Relaxed structures from a DFT study of these cases:
- a large monolayer island on the Al-ended (100) surface of NiAl (Pm-3m); unreconstructed
- the step along [010] on the Al-ended (100) surface of NiAl (Pm-3m); unreconstructed, one layer high
- the step along [011] on the Al-ended (100) surface of NiAl (Pm-3m); unreconstructed, one layer high

They can include metastable forms, forms that only their symmetry keeps from distorting, and reference structures, such as a clean host or a free molecule. Many lattices were held, and may come from another functional.

A slab (13 Al and 12 Ni atoms), relaxed in PBEsol:
25
Lattice="2.8629 0 0 0 6.4016 0 0 0 27.4" pbc="T T F"
Al 1.431 0.515 6.079
Ni 0 5.158 6.789
Al 1.431 3.243 7.185
Ni 0 1.353 7.88
Al 1.431 5.787 8.622
Ni 0 3.822 9.199
Al 1.431 1.925 9.835
Ni 0 0.013 10.528
Al 1.431 4.478 11.122
Ni 0 2.561 11.777
Al 1.431 0.646 12.43
Ni 0 5.116 13.051
Al 1.431 3.201 13.7
Ni 0 1.286 14.349
Al 1.431 5.755 14.97
Ni 0 3.841 15.623
Al 1.431 1.924 16.278
Ni 0 6.389 16.872
Al 1.431 4.477 17.565
Ni 0 2.58 18.201
Al 1.431 0.614 18.778
Ni 0 5.049 19.52
Al 1.431 3.158 20.215
Ni 0 1.243 20.611
Al 1.431 5.887 21.321

A slab (4 Al and 3 Ni atoms), relaxed in PBEsol:
7
Lattice="2.8629 0 0 0 2.8629 0 0 0 20.6" pbc="T T F"
Al 1.431 1.431 6.031
Ni 0 0 7.386
Al 1.431 1.431 8.861
Ni 0 0 10.3
Al 1.431 1.431 11.739
Ni 0 0 13.214
Al 1.431 1.431 14.569

A slab (5 Al and 4 Ni atoms), relaxed in PBEsol:
9
Lattice="2.8629 0 0 0 2.8629 0 0 0 23.5" pbc="T T F"
Al 1.431 1.431 6.062
Ni 0 0 7.406
Al 1.431 1.431 8.888
Ni 0 0 10.337
Al 1.431 1.431 11.75
Ni 0 0 13.163
Al 1.431 1.431 14.612
Ni 0 0 16.094
Al 1.431 1.431 17.438

A slab (6 Al and 5 Ni atoms), relaxed in PBEsol:
11
Lattice="2.8629 0 0 0 2.8629 0 0 0 26.3" pbc="T T F"
Al 1.431 1.431 6.029
Ni 0 0 7.373
Al 1.431 1.431 8.857
Ni 0 0 10.301
Al 1.431 1.431 11.722
Ni 0 0 13.15
Al 1.431 1.431 14.578
Ni 0 0 15.999
Al 1.431 1.431 17.443
Ni 0 0 18.927
Al 1.431 1.431 20.271

A slab (7 Al and 6 Ni atoms), relaxed in PBEsol:
13
Lattice="2.8629 0 0 0 2.8629 0 0 0 29.2" pbc="T T F"
Al 1.431 1.431 6.048
Ni 0 0 7.394
Al 1.431 1.431 8.875
Ni 0 0 10.316
Al 1.431 1.431 11.741
Ni 0 0 13.164
Al 1.431 1.431 14.6
Ni 0 0 16.036
Al 1.431 1.431 17.459
Ni 0 0 18.884
Al 1.431 1.431 20.325
Ni 0 0 21.806
Al 1.431 1.431 23.152

A slab (8 Al and 7 Ni atoms), relaxed in PBEsol:
15
Lattice="2.8629 0 0 0 2.8629 0 0 0 32" pbc="T T F"
Al 1.431 1.431 6.016
Ni 0 0 7.362
Al 1.431 1.431 8.844
Ni 0 0 10.289
Al 1.431 1.431 11.709
Ni 0 0 13.129
Al 1.431 1.431 14.569
Ni 0 0 16
Al 1.431 1.431 17.431
Ni 0 0 18.871
Al 1.431 1.431 20.291
Ni 0 0 21.711
Al 1.431 1.431 23.156
Ni 0 0 24.638
Al 1.431 1.431 25.984

A slab (9 Al and 8 Ni atoms), relaxed in PBEsol:
17
Lattice="2.8629 0 0 0 2.8629 0 0 0 34.9" pbc="T T F"
Al 1.431 1.431 6.035
Ni 0 0 7.38
Al 1.431 1.431 8.862
Ni 0 0 10.306
Al 1.431 1.431 11.728
Ni 0 0 13.151
Al 1.431 1.431 14.587
Ni 0 0 16.015
Al 1.431 1.431 17.45
Ni 0 0 18.885
Al 1.431 1.431 20.313
Ni 0 0 21.749
Al 1.431 1.431 23.172
Ni 0 0 24.594
Al 1.431 1.431 26.038
Ni 0 0 27.52
Al 1.431 1.431 28.865

A slab (10 Al and 9 Ni atoms), relaxed in PBEsol:
19
Lattice="2.8629 0 0 0 2.8629 0 0 0 37.8" pbc="T T F"
Al 1.431 1.431 6.053
Ni 0 0 7.399
Al 1.431 1.431 8.881
Ni 0 0 10.324
Al 1.431 1.431 11.746
Ni 0 0 13.169
Al 1.431 1.431 14.606
Ni 0 0 16.037
Al 1.431 1.431 17.468
Ni 0 0 18.9
Al 1.431 1.431 20.332
Ni 0 0 21.763
Al 1.431 1.431 23.194
Ni 0 0 24.631
Al 1.431 1.431 26.054
Ni 0 0 27.476
Al 1.431 1.431 28.919
Ni 0 0 30.401
Al 1.431 1.431 31.747

A slab (10 Al and 9 Ni atoms), relaxed in PBEsol:
19
Lattice="2.8629 0 0 0 6.4016 0 0 0 23.5" pbc="T T F"
Al 1.431 4.336 6.048
Ni 0 2.579 6.768
Al 1.431 0.665 7.156
Ni 0 5.173 7.859
Al 1.431 3.214 8.598
Ni 0 1.244 9.168
Al 1.431 5.756 9.809
Ni 0 3.853 10.513
Al 1.431 1.908 11.083
Ni 0 0 11.75
Al 1.431 4.493 12.417
Ni 0 2.549 12.987
Al 1.431 0.645 13.691
Ni 0 5.158 14.332
Al 1.431 3.188 14.902
Ni 0 1.229 15.641
Al 1.431 5.737 16.344
Ni 0 3.823 16.732
Al 1.431 2.065 17.452

A slab (14 Al and 11 Ni atoms), relaxed in PBEsol:
25
Lattice="2.8629 0 0 0 6.4016 0 0 0 28.6" pbc="T T F"
Al 1.431 5.513 6.027
Al 1.431 2.013 7.255
Ni 0 0.082 7.808
Al 1.431 4.507 8.541
Ni 0 2.573 9.202
Al 1.431 0.636 9.798
Ni 0 5.105 10.47
Al 1.431 3.198 11.117
Ni 0 1.275 11.733
Al 1.431 5.759 12.377
Ni 0 3.841 13.043
Al 1.431 1.915 13.652
Ni 0 0 14.3
Al 1.431 4.487 14.948
Ni 0 2.561 15.557
Al 1.431 0.643 16.223
Ni 0 5.127 16.867
Al 1.431 3.204 17.483
Ni 0 1.297 18.13
Al 1.431 5.766 18.802
Ni 0 3.829 19.398
Al 1.431 1.895 20.059
Ni 0 6.319 20.792
Al 1.431 4.389 21.345
Al 1.431 0.889 22.573

A slab (11 Al and 8 Ni atoms), relaxed in PBEsol:
19
Lattice="2.8629 0 0 0 6.4016 0 0 0 24.8" pbc="T T F"
Al 1.431 2.901 6.054
Al 1.431 5.874 7.26
Ni 0 3.937 7.805
Al 1.431 1.953 8.566
Ni 0 0.018 9.229
Al 1.431 4.477 9.799
Ni 0 2.545 10.495
Al 1.431 0.638 11.138
Ni 0 5.108 11.739
Al 1.431 3.201 12.4
Ni 0 1.293 13.061
Al 1.431 5.763 13.662
Ni 0 3.857 14.305
Al 1.431 1.925 15.001
Ni 0 6.383 15.571
Al 1.431 4.449 16.234
Ni 0 2.464 16.995
Al 1.431 0.528 17.54
Al 1.431 3.501 18.746

A slab (20 Al and 18 Ni atoms), relaxed in PBEsol:
38
Lattice="2.8629 0 0 0 9.0533 0 0 0 29.2" pbc="T T F"
Al 1.431 5.772 6.074
Al 1.431 8.541 6.911
Ni 0 4.139 7.039
Al 1.431 2.295 7.692
Ni 0 6.799 7.801
Ni 0 0.475 8.597
Al 1.431 4.995 8.78
Ni 0 3.141 9.604
Al 1.431 7.71 9.619
Al 1.431 1.34 10.474
Ni 0 5.903 10.582
Al 1.431 4.057 11.423
Ni 0 8.594 11.433
Ni 0 2.247 12.312
Al 1.431 6.796 12.362
Al 1.431 0.452 13.233
Ni 0 4.973 13.238
Al 1.431 3.166 14.135
Ni 0 7.7 14.16
Ni 0 1.354 15.04
Al 1.431 5.888 15.065
Ni 0 4.08 15.962
Al 1.431 8.601 15.967
Al 1.431 2.257 16.838
Ni 0 6.806 16.888
Ni 0 0.459 17.767
Al 1.431 4.996 17.777
Ni 0 3.15 18.618
Al 1.431 7.713 18.726
Al 1.431 1.343 19.581
Ni 0 5.912 19.596
Al 1.431 4.058 20.42
Ni 0 8.578 20.603
Ni 0 2.254 21.399
Al 1.431 6.758 21.508
Ni 0 4.914 22.161
Al 1.431 0.512 22.289
Al 1.431 3.282 23.126

A slab (15 Al and 13 Ni atoms), relaxed in PBEsol:
28
Lattice="2.8629 0 0 0 9.0533 0 0 0 24.7" pbc="T T F"
Al 1.431 3.508 6.071
Al 1.431 6.294 6.938
Ni 0 1.871 7.036
Al 1.431 0.038 7.71
Ni 0 4.544 7.795
Ni 0 7.279 8.629
Al 1.431 2.733 8.775
Ni 0 0.88 9.622
Al 1.431 5.453 9.629
Al 1.431 8.141 10.505
Ni 0 3.638 10.578
Al 1.431 1.796 11.435
Ni 0 6.348 11.458
Ni 0 0 12.35
Al 1.431 4.527 12.35
Ni 0 2.706 13.242
Al 1.431 7.258 13.265
Ni 0 5.416 14.122
Al 1.431 0.912 14.195
Al 1.431 3.6 15.071
Ni 0 8.173 15.078
Al 1.431 6.32 15.925
Ni 0 1.775 16.071
Ni 0 4.509 16.905
Al 1.431 9.015 16.99
Ni 0 7.182 17.664
Al 1.431 2.759 17.762
Al 1.431 5.545 18.629

A slab (21 Al and 17 Ni atoms), relaxed in PBEsol:
38
Lattice="2.8629 0 0 0 9.0533 0 0 0 30.1" pbc="T T F"
Al 1.431 3.744 6.247
Al 1.431 7.137 6.899
Al 1.431 1.14 7.688
Ni 0 5.336 7.674
Ni 0 8.303 8.481
Al 1.431 3.661 8.853
Al 1.431 6.381 9.542
Ni 0 1.824 9.666
Al 1.431 9.035 10.432
Ni 0 4.593 10.602
Ni 0 7.242 11.407
Al 1.431 2.727 11.457
Ni 0 0.875 12.279
Al 1.431 5.466 12.374
Al 1.431 8.148 13.226
Ni 0 3.628 13.261
Al 1.431 1.786 14.111
Ni 0 6.36 14.194
Ni 0 0 15.05
Al 1.431 4.527 15.05
Ni 0 2.693 15.906
Al 1.431 7.267 15.989
Ni 0 5.426 16.839
Al 1.431 0.906 16.874
Al 1.431 3.588 17.726
Ni 0 8.179 17.821
Al 1.431 6.326 18.643
Ni 0 1.811 18.693
Ni 0 4.46 19.498
Al 1.431 0.019 19.668
Ni 0 7.23 20.434
Al 1.431 2.673 20.558
Al 1.431 5.393 21.247
Ni 0 0.75 21.619
Ni 0 3.718 22.426
Al 1.431 7.913 22.412
Al 1.431 1.917 23.201
Al 1.431 5.309 23.853

A slab (16 Al and 12 Ni atoms), relaxed in PBEsol:
28
Lattice="2.8629 0 0 0 9.0533 0 0 0 25.6" pbc="T T F"
Al 1.431 1.461 6.257
Al 1.431 4.871 6.897
Ni 0 3.066 7.676
Al 1.431 7.933 7.719
Ni 0 6.034 8.491
Al 1.431 1.396 8.87
Al 1.431 4.106 9.537
Ni 0 8.622 9.71
Al 1.431 6.767 10.432
Ni 0 2.323 10.626
Ni 0 4.963 11.394
Al 1.431 0.474 11.498
Ni 0 7.647 12.284
Al 1.431 3.196 12.398
Al 1.431 5.857 13.202
Ni 0 1.407 13.316
Al 1.431 8.579 14.102
Ni 0 4.09 14.206
Ni 0 6.731 14.974
Al 1.431 2.287 15.168
Ni 0 0.431 15.89
Al 1.431 4.947 16.063
Al 1.431 7.657 16.73
Ni 0 3.019 17.109
Al 1.431 1.12 17.881
Ni 0 5.987 17.924
Al 1.431 4.182 18.703
Al 1.431 7.593 19.343
